Relaxed point defects in AgSiZnCuTe4 (I-4)

Each is one defect in a periodic cell, named by the atoms that it adds and removes. Nearby atoms may have rearranged, and its site needn't be the most stable one. Unless it was free, the lattice is the bulk crystal's, which may come from another functional.

Te in place of one Cu atom (Ag6Cu5Si6Te25Zn6, charge +3), relaxed in r2SCAN+rVV10:
48
Lattice="3.077 -9.2309 -5.8515 3.077 9.2309 -5.8515 9.2309 -3.077 5.8515" pbc="T T T"
Ag 6.158 0.006 -11.658
Zn 6.109 3.104 -8.792
Zn 6.077 -3.029 -8.665
Te 4.659 -4.764 -7.354
Te 7.662 -1.421 -7.391
Te 4.676 1.41 -7.376
Si 6.1 -0.068 -5.928
Si 6.086 -6.115 -5.774
Ag 9.157 -3.032 -5.782
Te 7.843 1.28 -4.557
Te 4.476 4.885 -4.617
Te 4.705 -7.619 -4.297
Te 7.576 -4.694 -4.321
Te 13.724 -4.649 -4.305
Te 4.767 -1.504 -4.348
Te 10.927 -1.502 -4.342
Zn 2.986 -0.074 -3.1
Cu 6.141 -9.198 -2.925
Zn 9.239 -6.14 -2.898
Cu 6.167 -3.101 -2.94
Cu 12.296 -3.081 -2.89
Te 6.186 3.042 -2.937
Zn 9.333 -0.122 -2.806
Te 10.694 1.719 -1.559
Te 10.738 -10.631 -1.465
Te 7.769 -7.839 -1.538
Te 4.551 -4.488 -1.544
Te 10.719 -4.496 -1.499
Te 7.736 -1.7 -1.52
Te 1.567 -1.621 -1.527
Te 4.338 1.385 -1.272
Te 7.952 4.714 -1.309
Ag 6.246 -6.071 -0.096
Si 3.13 -2.999 -0.1
Ag 12.186 -0.076 -0.112
Si 9.231 -9.218 0.003
Ag 12.301 -6.161 0.007
Si 9.236 -3.09 -0.024
Ag 6.258 -0.085 0.094
Si 9.296 3.014 0.094
Te 10.625 -7.735 1.509
Te 7.842 -4.55 1.503
Te 4.449 -1.591 1.546
Te 10.591 -1.579 1.494
Te 7.815 1.601 1.554
Zn 6.278 -2.951 2.806
Cu 9.256 -6.128 2.906
Cu 9.217 -0.008 2.945

Te in place of one Cu atom (Ag6Cu5Si6Te25Zn6, charge +1), loosely relaxed in r2SCAN+rVV10:
48
Lattice="3.077 -9.2309 -5.8515 3.077 9.2309 -5.8515 9.2309 -3.077 5.8515" pbc="T T T"
Zn 6.19 -3.146 -8.871
Cu 9.185 0.012 -8.804
Zn 6.01 3.125 -8.711
Te 4.657 -4.7 -7.378
Te 7.596 -1.433 -7.434
Te 4.586 1.435 -7.306
Si 6.123 -0.023 -5.949
Ag 3.117 -9.188 -5.831
Si 5.988 -6.103 -5.769
Ag 3.087 -3.035 -5.839
Ag 9.142 -3.003 -5.812
Ag 3.104 3.256 -5.813
Te 7.948 1.288 -4.7
Te 10.998 -1.568 -4.378
Te 7.53 -4.676 -4.349
Te 13.796 -4.674 -4.335
Te 4.757 -1.411 -4.335
Te 4.867 4.732 -4.344
Te 4.615 -7.553 -4.211
Zn 2.92 -0.004 -3.087
Cu 6.129 -3.072 -2.958
Cu 12.244 3.069 -2.972
Zn 9.201 -6.115 -2.916
Cu 12.374 -3.139 -2.912
Zn 9.35 -0.15 -2.936
Te 6.529 2.291 -2.418
Te 7.747 -7.831 -1.562
Te 4.448 -4.389 -1.566
Te 7.749 -1.685 -1.565
Te 1.492 -1.63 -1.6
Te 10.671 1.674 -1.559
Te 10.713 -10.644 -1.509
Te 10.707 -4.476 -1.518
Te 7.852 4.624 -1.406
Te 4.104 1.263 -1.075
Ag 6.242 -5.923 -0.219
Si 2.989 -2.97 -0.057
Si 9.229 -9.216 -0.033
Si 9.252 -3.033 -0.043
Si 9.302 3.079 0.05
Ag 6.373 -0.073 0.139
Te 10.612 -1.484 1.435
Te 10.604 -7.717 1.483
Te 7.837 -4.501 1.468
Te 4.455 -1.571 1.503
Te 7.854 1.673 1.578
Zn 6.192 -2.982 2.8
Cu 9.221 0.005 2.962

Te in place of one Cu atom (Ag6Cu5Si6Te25Zn6, charge +2, atomic moments summing to 0.7 μB), loosely relaxed in r2SCAN+rVV10:
48
Lattice="3.077 -9.2309 -5.8515 3.077 9.2309 -5.8515 9.2309 -3.077 5.8515" pbc="T T T"
Zn 6.181 -3.194 -8.836
Cu 9.196 -0.005 -8.788
Zn 6.019 3.115 -8.72
Te 7.582 -1.43 -7.434
Te 4.603 -4.682 -7.345
Te 4.585 1.433 -7.325
Si 6.111 -0.014 -5.95
Ag 3.092 -9.172 -5.822
Ag 9.139 -2.999 -5.826
Ag 3.154 3.239 -5.796
Si 5.963 -6.05 -5.734
Te 7.941 1.326 -4.716
Te 11.008 -1.582 -4.393
Te 7.551 -4.661 -4.334
Te 13.814 -4.695 -4.321
Te 4.772 -1.415 -4.325
Te 4.9 4.69 -4.292
Te 4.64 -7.576 -4.215
Zn 2.863 -0.101 -3.108
Zn 9.364 -0.144 -2.964
Cu 12.248 3.052 -2.956
Zn 9.211 -6.122 -2.902
Cu 12.376 -3.152 -2.916
Cu 6.151 -3.06 -2.949
Te 6.601 2.23 -2.354
Te 7.751 -7.839 -1.556
Te 4.463 -4.402 -1.577
Te 7.733 -1.644 -1.555
Te 10.716 -10.648 -1.523
Te 10.694 -4.454 -1.521
Te 1.474 -1.667 -1.536
Te 10.692 1.65 -1.534
Te 7.868 4.63 -1.401
Te 4.032 1.353 -1.181
Ag 6.283 -5.903 -0.236
Si 9.239 -9.223 -0.036
Ag 12.281 -6.073 0.042
Si 3.021 -3.007 -0.039
Si 9.242 -3.012 -0.041
Ag 6.239 0.062 -0.014
Si 9.313 3.066 0.065
Te 10.631 -1.495 1.443
Te 10.605 -7.725 1.486
Te 7.857 -4.501 1.478
Te 4.469 -1.542 1.472
Te 7.829 1.65 1.56
Zn 6.199 -2.974 2.775
Cu 9.223 0.001 2.939

Te in place of one Zn atom (Ag6Cu6Si6Te25Zn5, charge +1, atomic moments summing to 0.7 μB), relaxed in r2SCAN+rVV10:
48
Lattice="3.077 -9.2309 -5.8515 3.077 9.2309 -5.8515 9.2309 -3.077 5.8515" pbc="T T T"
Te 5.75 2.335 -9.378
Zn 6.158 -3.095 -8.772
Cu 9.407 -0.169 -8.67
Te 7.608 -1.39 -7.362
Te 4.694 -4.759 -7.346
Te 4.405 1.257 -7.026
Si 6.325 -6.117 -5.961
Ag 3.157 -3.035 -5.85
Ag 9.273 -2.979 -5.812
Ag 15.297 -2.968 -5.806
Si 6.197 -0.028 -5.757
Ag 3.003 3.249 -5.686
Te 5.218 -7.928 -4.59
Te 7.595 -4.628 -4.355
Te 7.653 1.489 -4.353
Te 13.726 -4.674 -4.301
Te 4.792 -1.507 -4.261
Te 10.962 -1.445 -4.276
Te 4.82 4.753 -4.313
Zn 9.179 -6.183 -2.965
Cu 6.28 3.13 -2.989
Zn 3.085 0.008 -2.924
Zn 9.238 -0.017 -2.898
Cu 6.123 -3.188 -2.827
Cu 12.254 -3.176 -2.847
Cu 12.255 3.17 -2.84
Te 4.343 -4.511 -1.615
Te 4.67 1.699 -1.643
Te 10.678 -10.538 -1.518
Te 7.667 -7.751 -1.481
Te 10.644 -4.569 -1.48
Te 7.751 -1.706 -1.522
Te 1.578 -1.589 -1.469
Te 10.678 1.699 -1.476
Te 7.758 4.549 -1.479
Ag 6.03 -5.983 -0.079
Ag 6.201 0.04 -0.061
Si 9.163 -9.147 -0.016
Si 9.222 -3.087 0.007
Si 3.124 -3.02 -0.023
Si 9.215 3.122 0.021
Te 10.531 -7.556 1.471
Te 7.794 -4.562 1.503
Te 4.618 -1.609 1.487
Te 10.618 -1.612 1.532
Te 7.823 1.619 1.508
Cu 9.245 0.033 2.91
Zn 6.198 -3.079 2.959

Ag in place of one Te atom (Ag7Cu6Si6Te23Zn6, charge -1), relaxed in r2SCAN+rVV10:
48
Lattice="3.077 -9.2309 -5.8515 3.077 9.2309 -5.8515 9.2309 -3.077 5.8515" pbc="T T T"
Zn 6.145 -3.052 -8.734
Cu 9.224 -0.07 -8.743
Zn 6.121 3.015 -8.721
Te 4.58 1.289 -7.488
Te 4.71 -4.808 -7.376
Te 7.569 -1.4 -7.307
Si 6.199 -6.213 -5.864
Ag 3.136 2.967 -5.896
Ag 9.203 -3.042 -5.814
Si 12.308 -0.068 -5.847
Si 6.062 0.057 -5.754
Si 6.225 6.096 -5.825
Ag 3.114 9.162 -5.818
Ag 9.296 2.896 -5.611
Te 4.703 -1.65 -4.362
Ag 7.152 1.744 -4.43
Te 4.731 4.643 -4.359
Te 4.775 -7.656 -4.328
Te 7.539 -4.697 -4.329
Te 13.678 -4.648 -4.289
Te 10.728 -1.294 -4.303
Zn 9.481 1.127 -3.693
Cu 12.105 -3.05 -3.03
Zn 3.118 -0.095 -3.011
Zn 9.221 -6.178 -2.946
Cu 12.338 3.07 -2.875
Cu 6.139 -3.131 -2.784
Cu 6.011 3.371 -2.628
Te 7.912 -1.631 -1.71
Te 10.757 -10.674 -1.491
Te 7.768 -7.858 -1.512
Te 10.695 -4.537 -1.512
Te 1.675 -1.716 -1.48
Te 4.613 1.57 -1.53
Te 4.616 -4.659 -1.376
Te 10.76 1.662 -1.42
Te 7.83 4.561 -1.43
Si 9.21 -3.039 -0.085
Ag 6.287 -0.151 -0.079
Ag 12.261 -6.262 -0.037
Si 9.276 3.061 0.034
Te 10.629 -7.803 1.536
Te 7.904 -4.536 1.501
Te 4.532 -1.617 1.522
Te 10.667 -1.638 1.493
Te 7.824 1.569 1.497
Zn 6.229 -3.088 2.899
Cu 9.253 -0.038 2.901

Ag in place of one Te atom (Ag7Cu6Si6Te23Zn6, charge -3), relaxed in r2SCAN+rVV10:
48
Lattice="3.077 -9.2309 -5.8515 3.077 9.2309 -5.8515 9.2309 -3.077 5.8515" pbc="T T T"
Ag 6.195 -0.019 -11.608
Zn 6.087 -3.129 -8.717
Cu 9.13 -0.017 -8.698
Zn 5.911 2.98 -8.533
Te 4.805 -4.959 -7.37
Te 7.596 -1.537 -7.34
Te 4.496 1.216 -7.229
Si 6.246 -6.669 -5.884
Si 12.244 -0.066 -5.791
Ag 9.103 -3.104 -5.657
Si 6.166 -0.119 -5.722
Ag 3.048 3.008 -5.743
Ag 8.98 2.81 -5.483
Te 4.682 -1.841 -4.474
Te 4.737 4.748 -4.384
Te 7.444 -4.855 -4.346
Te 13.677 -4.635 -4.251
Te 10.715 -1.338 -4.215
Te 4.532 -7.598 -4.081
Ag 7.025 1.447 -4.121
Zn 9.473 1.086 -3.647
Zn 3.322 -0.064 -3.143
Zn 9.133 -6.2 -2.936
Cu 12.115 -3.084 -2.92
Cu 6.125 -3.222 -2.819
Cu 6.294 3.582 -2.823
Te 5.114 1.505 -2.07
Te 7.901 -1.717 -1.711
Te 10.754 -10.606 -1.455
Te 10.674 -4.634 -1.475
Te 1.716 -1.547 -1.531
Te 7.684 -7.848 -1.423
Te 4.528 -4.635 -1.353
Te 10.778 1.722 -1.378
Te 7.882 4.732 -1.348
Ag 6.297 -0.118 -0.159
Ag 12.231 -6.495 -0.122
Si 9.185 -3.112 -0.085
Si 3.115 -3.02 0
Si 9.258 3.115 0.057
Te 7.77 -4.556 1.467
Te 10.581 -1.708 1.538
Te 4.504 -1.478 1.49
Te 7.79 1.592 1.474
Te 10.537 -7.789 1.618
Zn 6.223 -2.956 2.87
Cu 9.234 0.021 2.893
Cu 9.222 -6.026 3.01

Ag in place of one Te atom (Ag7Cu6Si6Te23Zn6, charge -2, atomic moments summing to 0.6 μB), relaxed in r2SCAN+rVV10:
48
Lattice="3.077 -9.2309 -5.8515 3.077 9.2309 -5.8515 9.2309 -3.077 5.8515" pbc="T T T"
Ag 6.173 -0.042 -11.64
Zn 6.121 -3.085 -8.717
Cu 9.193 -0.041 -8.72
Zn 6.032 2.981 -8.642
Te 4.761 -4.892 -7.388
Te 7.596 -1.474 -7.32
Te 4.565 1.241 -7.342
Si 6.249 -6.412 -5.905
Si 12.254 -0.07 -5.804
Ag 3.108 2.963 -5.803
Ag 9.138 -3.061 -5.699
Si 6.124 -0.068 -5.714
Ag 8.967 2.785 -5.44
Te 4.67 -1.801 -4.448
Te 4.73 4.716 -4.367
Te 7.497 -4.787 -4.332
Te 13.678 -4.643 -4.253
Te 4.671 -7.644 -4.229
Te 10.724 -1.326 -4.225
Ag 6.98 1.455 -4.058
Zn 9.437 1.061 -3.588
Zn 3.228 -0.103 -3.108
Zn 9.148 -6.223 -2.913
Cu 12.115 -3.078 -2.943
Cu 12.298 3.148 -2.854
Cu 6.107 -3.194 -2.803
Cu 6.202 3.538 -2.732
Te 4.902 1.544 -1.889
Te 7.889 -1.697 -1.714
Te 10.742 -10.63 -1.469
Te 10.671 -4.607 -1.492
Te 1.689 -1.617 -1.517
Te 7.676 -7.839 -1.407
Te 4.559 -4.658 -1.352
Te 10.779 1.693 -1.365
Te 7.87 4.689 -1.344
Ag 6.279 -0.118 -0.151
Ag 12.214 -6.428 -0.095
Si 9.175 -3.108 -0.086
Si 3.118 -3.065 0.007
Si 9.261 3.093 0.063
Te 7.788 -4.585 1.463
Te 10.605 -1.697 1.505
Te 4.523 -1.543 1.495
Te 7.791 1.575 1.488
Te 10.569 -7.811 1.596
Zn 6.229 -3.02 2.88
Cu 9.238 -0.018 2.89

Ag in place of one Zn atom (Ag7Cu6Si6Te24Zn5, charge -1), relaxed in r2SCAN+rVV10:
48
Lattice="3.077 -9.2309 -5.8515 3.077 9.2309 -5.8515 9.2309 -3.077 5.8515" pbc="T T T"
Zn 6.161 -3.09 -8.782
Cu 9.216 -0.009 -8.79
Ag 6.143 3.075 -8.78
Te 4.696 -4.758 -7.359
Te 7.613 -1.407 -7.363
Te 4.614 1.344 -7.313
Si 6.176 -6.205 -5.872
Ag 9.231 -3.069 -5.859
Si 6.103 -0.028 -5.851
Ag 3.076 3.077 -5.828
Ag 9.261 3.077 -5.809
Te 4.789 -7.679 -4.416
Te 7.553 -4.677 -4.359
Te 10.909 -1.472 -4.35
Te 7.56 1.448 -4.361
Te 4.767 4.694 -4.358
Te 13.715 -4.681 -4.338
Te 4.743 -1.52 -4.314
Cu 6.182 3.084 -2.959
Zn 9.187 -6.162 -2.942
Cu 6.187 -3.069 -2.89
Cu 12.282 -3.108 -2.914
Zn 3.08 -0.01 -2.929
Zn 9.243 0.002 -2.946
Cu 12.288 3.09 -2.927
Te 4.594 1.663 -1.554
Te 10.692 -10.621 -1.485
Te 7.708 -7.821 -1.532
Te 4.622 -4.458 -1.454
Te 10.667 -4.505 -1.519
Te 1.626 -1.694 -1.517
Te 7.778 -1.645 -1.502
Te 10.711 1.668 -1.507
Te 7.761 4.486 -1.519
Si 9.211 -9.177 -0.006
Ag 12.31 -6.152 -0.018
Si 3.139 -3.073 -0.008
Si 9.235 -3.073 0.005
Ag 6.151 0.002 0.007
Si 9.232 3.074 -0.004
Te 10.579 -7.692 1.464
Te 7.819 -4.515 1.538
Te 4.491 -1.578 1.535
Te 10.63 -1.597 1.535
Te 7.82 1.606 1.516
Zn 6.15 -3.041 2.932
Cu 9.221 0.004 2.95
Ag 9.236 -3.104 5.826

Cu in place of one Te atom (Ag6Cu7Si6Te23Zn6, charge -1), relaxed in r2SCAN+rVV10:
48
Lattice="3.077 -9.2309 -5.8515 3.077 9.2309 -5.8515 9.2309 -3.077 5.8515" pbc="T T T"
Ag 6.161 -0.026 -11.664
Zn 6.219 -3.16 -8.819
Zn 6.165 3.009 -8.766
Te 4.584 1.304 -7.515
Te 4.728 -4.81 -7.402
Te 7.606 -1.451 -7.434
Si 6.275 -6.209 -5.945
Si 6.082 -0.054 -5.908
Ag 9.204 -2.978 -5.791
Si 12.227 -0.003 -5.792
Ag 3.174 2.969 -5.834
Ag 8.982 2.931 -5.262
Cu 7.14 1.332 -4.576
Te 4.839 -7.644 -4.391
Te 7.568 -4.699 -4.365
Te 4.694 -1.652 -4.418
Te 13.703 -4.654 -4.256
Te 4.912 4.547 -4.33
Te 10.644 -1.209 -4.236
Zn 9.113 1.099 -3.286
Cu 12.072 -3.014 -3.05
Zn 3.166 -0.064 -3.013
Cu 6.618 3.061 -2.981
Cu 6.213 -9.241 -2.896
Zn 9.149 -6.215 -2.901
Cu 12.353 3.105 -2.852
Cu 6.133 -3.136 -2.848
Te 7.86 -1.616 -1.702
Te 4.726 1.659 -1.692
Te 10.664 -4.526 -1.539
Te 1.688 -1.668 -1.468
Te 10.704 -10.599 -1.44
Te 7.632 -7.75 -1.351
Te 4.639 -4.647 -1.387
Te 10.784 1.709 -1.364
Te 7.815 4.602 -1.39
Ag 12.229 -6.277 -0.079
Si 9.182 -3.046 -0.088
Ag 6.229 -0.072 -0.112
Si 3.157 -3.121 0.015
Si 9.259 3.117 0.072
Te 7.866 -4.53 1.532
Te 4.555 -1.593 1.511
Te 10.637 -1.645 1.498
Te 7.799 1.583 1.508
Te 10.627 -7.779 1.558
Cu 9.233 -0.027 2.907
Zn 6.223 -3.043 2.952

Cu in place of one Te atom (Ag6Cu7Si6Te23Zn6, charge -3), relaxed in r2SCAN+rVV10:
48
Lattice="3.077 -9.2309 -5.8515 3.077 9.2309 -5.8515 9.2309 -3.077 5.8515" pbc="T T T"
Ag 6.184 0.026 -11.619
Zn 6.175 -3.187 -8.726
Cu 9.185 0.048 -8.697
Zn 5.974 3.013 -8.566
Te 4.827 -4.966 -7.384
Te 7.632 -1.513 -7.369
Te 4.569 1.257 -7.218
Si 6.321 -6.658 -5.927
Si 12.223 -0.004 -5.782
Ag 9.144 -3.064 -5.667
Si 6.195 -0.161 -5.72
Ag 3.106 3.075 -5.729
Ag 8.71 2.86 -5.264
Te 4.676 -1.874 -4.525
Te 7.474 -4.825 -4.379
Te 4.909 4.721 -4.357
Te 13.732 -4.642 -4.23
Te 10.713 -1.286 -4.198
Cu 6.955 1.233 -4.19
Te 4.588 -7.563 -4.134
Zn 9.245 1.065 -3.487
Zn 3.369 -0.061 -3.18
Cu 6.848 3.396 -3.226
Zn 9.114 -6.19 -2.93
Cu 6.141 -3.204 -2.859
Cu 12.164 -3.037 -2.916
Te 5.204 1.563 -2.275
Te 7.892 -1.676 -1.732
Te 1.719 -1.499 -1.554
Te 10.73 -10.556 -1.454
Te 10.683 -4.601 -1.509
Te 4.556 -4.576 -1.363
Te 10.779 1.763 -1.397
Te 7.872 4.728 -1.384
Te 7.63 -7.747 -1.336
Ag 6.265 -0.01 -0.25
Ag 12.217 -6.507 -0.179
Si 9.201 -3.078 -0.11
Si 3.128 -2.956 -0.02
Si 9.27 3.168 0.061
Te 7.758 -4.527 1.431
Te 10.599 -1.677 1.511
Te 4.538 -1.403 1.454
Te 7.788 1.621 1.454
Te 10.555 -7.759 1.62
Zn 6.219 -2.92 2.862
Cu 9.232 0.043 2.873
Cu 9.224 -5.984 2.984

Cu in place of one Te atom (Ag6Cu7Si6Te23Zn6, charge -2, atomic moments summing to 0.6 μB), relaxed in r2SCAN+rVV10:
48
Lattice="3.077 -9.2309 -5.8515 3.077 9.2309 -5.8515 9.2309 -3.077 5.8515" pbc="T T T"
Ag 6.158 -0.004 -11.642
Zn 6.235 -3.167 -8.77
Cu 9.237 0.024 -8.737
Zn 6.082 3.004 -8.704
Te 4.796 -4.891 -7.418
Te 7.641 -1.473 -7.38
Te 4.601 1.282 -7.363
Si 6.336 -6.41 -5.984
Si 6.128 -0.133 -5.793
Si 12.2 -0.014 -5.778
Ag 9.178 -2.995 -5.677
Ag 3.189 3.017 -5.746
Ag 8.7 2.862 -5.273
Te 4.663 -1.823 -4.51
Te 7.532 -4.775 -4.374
Te 4.729 -7.607 -4.297
Te 4.968 4.643 -4.325
Te 13.729 -4.639 -4.21
Te 10.657 -1.21 -4.175
Cu 6.886 1.227 -4.241
Zn 9.089 1.247 -3.294
Zn 3.28 -0.085 -3.133
Cu 6.919 3.259 -3.114
Cu 12.107 -3.004 -2.971
Zn 9.125 -6.227 -2.9
Cu 6.134 -3.176 -2.865
Te 5.042 1.59 -2.114
Te 7.878 -1.673 -1.726
Te 10.676 -4.576 -1.534
Te 1.7 -1.57 -1.525
Te 10.719 -10.565 -1.446
Te 4.582 -4.608 -1.399
Te 7.607 -7.751 -1.327
Te 10.789 1.736 -1.343
Te 7.877 4.714 -1.336
Ag 12.193 -6.438 -0.156
Ag 6.246 -0.033 -0.224
Si 9.181 -3.093 -0.103
Si 3.143 -3.02 -0.017
Si 9.279 3.157 0.099
Te 7.777 -4.565 1.454
Te 10.611 -1.679 1.484
Te 4.558 -1.484 1.466
Te 7.788 1.595 1.472
Te 10.572 -7.78 1.592
Zn 6.243 -2.971 2.894
Cu 9.24 0.001 2.876
Cu 9.231 -6.048 2.995

Cu in place of one Si atom (Ag6Cu7Si5Te24Zn6, charge -3), relaxed in r2SCAN+rVV10:
48
Lattice="3.077 -9.2309 -5.8515 3.077 9.2309 -5.8515 9.2309 -3.077 5.8515" pbc="T T T"
Ag 6.126 0.01 -11.622
Zn 6.309 -3.035 -8.769
Cu 9.242 -0.078 -8.822
Zn 5.995 3.04 -8.763
Te 4.709 -4.706 -7.384
Te 7.631 -1.376 -7.386
Te 4.67 1.373 -7.384
Si 6.141 -6.161 -5.863
Ag 9.145 -3.052 -5.912
Cu 6.157 -0.001 -5.855
Si 12.253 0.014 -5.858
Ag 3.12 3.005 -5.896
Si 6.165 6.09 -5.854
Ag 3.133 -3.025 -5.823
Ag 9.204 3.026 -5.764
Te 10.813 -1.44 -4.378
Te 4.748 -7.601 -4.306
Te 7.54 -4.669 -4.331
Te 13.697 -4.683 -4.26
Te 4.773 -1.478 -4.333
Te 7.53 1.466 -4.325
Te 4.777 4.614 -4.347
Cu 12.271 -2.974 -2.957
Zn 3.113 -0.147 -2.955
Zn 9.182 0.124 -2.962
Zn 9.219 -6.135 -2.926
Cu 6.075 -3.092 -2.894
Cu 6.236 3.075 -2.883
Cu 12.312 3.063 -2.907
Te 7.72 -7.82 -1.552
Te 7.784 -1.696 -1.555
Te 10.705 -10.627 -1.496
Te 4.522 -4.567 -1.51
Te 10.721 -4.466 -1.528
Te 4.524 1.673 -1.548
Te 10.732 1.657 -1.451
Te 7.776 4.527 -1.461
Te 1.57 -1.685 -1.434
Ag 6.189 0.012 -0.08
Si 9.25 -3.063 -0.001
Si 9.269 3.105 0.006
Te 10.617 -7.711 1.437
Te 4.537 -1.62 1.442
Te 7.839 -4.559 1.505
Te 10.661 -1.618 1.549
Te 7.821 1.612 1.492
Zn 6.167 -3.081 2.914
Cu 9.248 0.015 2.932

Cu in place of one Si atom (Ag6Cu7Si5Te24Zn6, charge -2, atomic moments summing to 0.8 μB), relaxed in r2SCAN+rVV10:
48
Lattice="3.077 -9.2309 -5.8515 3.077 9.2309 -5.8515 9.2309 -3.077 5.8515" pbc="T T T"
Ag 6.127 0.015 -11.631
Zn 6.263 -3.043 -8.778
Zn 6.03 3.038 -8.764
Te 4.697 -4.708 -7.382
Te 7.602 -1.345 -7.415
Te 4.69 1.339 -7.405
Si 6.149 -6.151 -5.873
Ag 9.144 -3.028 -5.918
Si 12.271 0.015 -5.864
Ag 3.137 2.993 -5.885
Si 6.161 6.103 -5.851
Ag 3.114 -3.04 -5.818
Cu 6.156 -0.002 -5.822
Ag 9.219 3.034 -5.779
Te 10.818 -1.437 -4.377
Te 4.757 -7.597 -4.323
Te 13.689 -4.679 -4.282
Te 7.541 -4.65 -4.345
Te 4.747 -1.482 -4.325
Te 7.557 1.478 -4.323
Te 4.773 4.622 -4.338
Cu 6.163 -9.297 -2.978
Cu 12.257 -2.993 -2.954
Zn 9.22 -6.132 -2.93
Cu 6.067 -3.101 -2.896
Zn 3.109 -0.134 -2.921
Zn 9.189 0.112 -2.934
Cu 6.23 3.077 -2.888
Cu 12.31 3.065 -2.91
Te 7.779 -1.703 -1.558
Te 10.713 -10.626 -1.503
Te 7.726 -7.816 -1.55
Te 4.523 -4.564 -1.499
Te 10.717 -4.476 -1.516
Te 4.535 1.673 -1.542
Te 10.743 1.653 -1.451
Te 7.77 4.524 -1.47
Te 1.565 -1.683 -1.434
Ag 6.19 0.004 -0.078
Si 9.246 -3.063 0.004
Si 9.258 3.093 0.009
Te 10.621 -7.725 1.462
Te 7.838 -4.558 1.507
Te 4.536 -1.615 1.451
Te 10.672 -1.626 1.545
Te 7.816 1.606 1.492
Zn 6.17 -3.078 2.916
Cu 9.255 0.012 2.919

Zn in place of one Te atom (Ag6Cu6Si6Te23Zn7, charge -2), relaxed in r2SCAN+rVV10:
48
Lattice="3.077 -9.2309 -5.8515 3.077 9.2309 -5.8515 9.2309 -3.077 5.8515" pbc="T T T"
Ag 6.191 0.01 -11.629
Zn 6.106 -3.128 -8.716
Cu 9.173 0.05 -8.674
Zn 6.001 3.022 -8.56
Te 4.811 -4.945 -7.369
Te 7.616 -1.504 -7.346
Te 4.546 1.263 -7.241
Si 6.285 -6.62 -5.892
Si 6.108 -0.178 -5.763
Si 12.256 -0.025 -5.791
Ag 3.034 3.038 -5.769
Ag 9.129 -3.128 -5.71
Ag 8.833 2.774 -5.229
Te 4.667 -1.862 -4.479
Te 4.763 4.761 -4.407
Te 7.454 -4.816 -4.346
Te 13.697 -4.64 -4.279
Te 10.747 -1.368 -4.256
Te 4.584 -7.586 -4.135
Zn 7.009 1.262 -4.144
Zn 9.396 0.885 -3.488
Zn 3.319 -0.051 -3.178
Cu 6.469 3.466 -3.08
Zn 9.11 -6.176 -2.911
Cu 12.167 -3.076 -2.921
Cu 6.123 -3.21 -2.804
Te 5.162 1.512 -2.149
Te 7.898 -1.668 -1.737
Te 10.748 -10.572 -1.46
Te 10.689 -4.607 -1.494
Te 1.734 -1.513 -1.543
Te 10.786 1.771 -1.408
Te 7.868 4.696 -1.436
Te 7.644 -7.771 -1.328
Te 4.573 -4.625 -1.294
Ag 6.294 -0.085 -0.16
Ag 12.209 -6.499 -0.148
Si 9.2 -3.088 -0.114
Si 3.126 -2.978 -0.002
Si 9.23 3.135 0.043
Te 7.768 -4.529 1.45
Te 10.582 -1.682 1.52
Te 4.508 -1.432 1.497
Te 7.776 1.615 1.481
Te 10.556 -7.775 1.638
Zn 6.23 -2.922 2.862
Cu 9.237 0.047 2.885
Cu 9.246 -5.979 2.985

Zn in place of one Te atom (Ag6Cu6Si6Te23Zn7, charge -4), relaxed in r2SCAN+rVV10:
48
Lattice="3.077 -9.2309 -5.8515 3.077 9.2309 -5.8515 9.2309 -3.077 5.8515" pbc="T T T"
Ag 6.185 0.017 -11.6
Zn 6.16 -3.161 -8.72
Cu 9.26 0.003 -8.671
Zn 6.117 3.06 -8.526
Te 4.746 -4.905 -7.378
Te 7.617 -1.488 -7.338
Te 4.589 1.309 -7.27
Si 6.258 -6.569 -5.931
Si 12.308 -0.022 -5.794
Ag 9.132 -3.098 -5.68
Si 6.093 -0.132 -5.749
Ag 3.113 2.95 -5.619
Ag 8.79 2.733 -4.984
Te 4.512 -1.796 -4.619
Te 4.881 4.756 -4.363
Te 7.409 -4.784 -4.345
Te 13.711 -4.673 -4.256
Te 10.834 -1.384 -4.269
Te 4.635 -7.613 -4.111
Zn 7.069 1.003 -3.974
Zn 9.398 0.74 -3.336
Cu 6.743 3.322 -3.306
Zn 3.269 0.007 -3.201
Cu 6.067 -2.998 -2.975
Zn 9.097 -6.154 -2.914
Cu 12.184 -3.098 -2.876
Cu 12.396 3.121 -2.708
Te 7.772 -1.177 -2.22
Te 5.036 1.671 -2.209
Te 10.764 -10.591 -1.482
Te 10.537 -4.516 -1.499
Te 1.754 -1.507 -1.499
Te 7.805 4.623 -1.4
Te 7.664 -7.766 -1.296
Te 4.693 -4.519 -1.328
Te 10.815 1.672 -1.284
Ag 12.062 -6.446 -0.271
Ag 6.204 0.011 -0.263
Si 8.813 -3.016 -0.16
Si 3.185 -2.961 -0.003
Si 9.238 3.104 0.065
Te 10.506 -1.774 1.474
Te 4.621 -1.463 1.503
Te 7.747 1.597 1.475
Te 10.622 -7.796 1.649
Te 7.808 -4.726 1.638
Cu 9.256 0.003 2.827
Zn 6.262 -3.069 2.913
